Relaxed crystal structures

CuAu2O4 (I41/a), relaxed in r2SCAN+U:
{"group": "I4_1/a", "origin": 2, "cell": {"a": 5.602, "c": 10.707}, "sites": [["Cu", "4a", 0, 0.25, 0.125], ["Au", "8d", 0, 0, 0.5], ["O", "16f", 0.2091, 0.0517, 0.3493]]}

CuPt2O4 (I41/a), relaxed in r2SCAN+U:
{"group": "I4_1/a", "origin": 2, "cell": {"a": 5.405, "c": 10.953}, "sites": [["Cu", "4a", 0, 0.25, 0.125], ["Pt", "8d", 0, 0, 0.5], ["O", "16f", 0.2109, 0.0465, 0.3535]]}

Cu2TiO4 (I41/a), relaxed in r2SCAN+U:
{"group": "I4_1/a", "origin": 2, "cell": {"a": 5.31, "c": 9.32}, "sites": [["Ti", "4a", 0, 0.25, 0.125], ["Cu", "8d", 0, 0, 0.5], ["O", "16f", 0.1705, 0.0765, 0.3199]]}

Cu2PuO4 (I41/a), relaxed in r2SCAN+U:
{"group": "I4_1/a", "origin": 2, "cell": {"a": 5.66, "c": 9.842}, "sites": [["Pu", "4a", 0, 0.25, 0.125], ["Cu", "8d", 0, 0, 0.5], ["O", "16f", 0.1523, 0.0527, 0.3227]]}

Cu2WO4 (I41/amd), relaxed in r2SCAN+U:
{"group": "I4_1/amd", "origin": 2, "cell": {"a": 7.373, "c": 7.503}, "sites": [["Cu", "8c", 0, 0, 0], ["W", "4b", 0, 0.25, 0.375], ["O", "16h", 0, 0.0486, 0.243]]}

BiCu2O4 (Imma), relaxed in r2SCAN+U:
{"group": "Imma", "cell": {"a": 6.424, "b": 5.796, "c": 9.421}, "sites": [["Cu", "4a", 0, 0, 0], ["Bi", "4d", 0.25, 0.25, 0.75], ["Cu", "4e", 0, 0.25, 0.4156], ["O", "8h", 0, 0.9961, 0.2669], ["O", "8i", 0.2111, 0.25, 0.9766]]}

BiCu2O4 (P2/m), relaxed in r2SCAN+U:
{"group": "P2/m", "cell": {"a": 5.79, "b": 3.156, "c": 6.526, "beta": 124.24}, "sites": [["Bi", "1a", 0, 0, 0], ["Cu", "1e", 0.5, 0.5, 0], ["Cu", "1f", 0, 0.5, 0.5], ["O", "2n", 0.3034, 0.5, 0.1511], ["O", "2m", -0.0269, 0, 0.3056]]}

BiCu2O4 (I-4), relaxed in r2SCAN+U:
{"group": "I-4", "cell": {"a": 5.671, "c": 9.791}, "sites": [["Bi", "2a", 0, 0, 0], ["Bi", "2d", 0, 0.5, 0.75], ["Cu", "8g", -0.0101, 0.7459, 0.375], ["O", "8g", 0.1324, 0.8014, 0.1952], ["O", "8g", 0.8306, 0.7055, 0.5505]]}
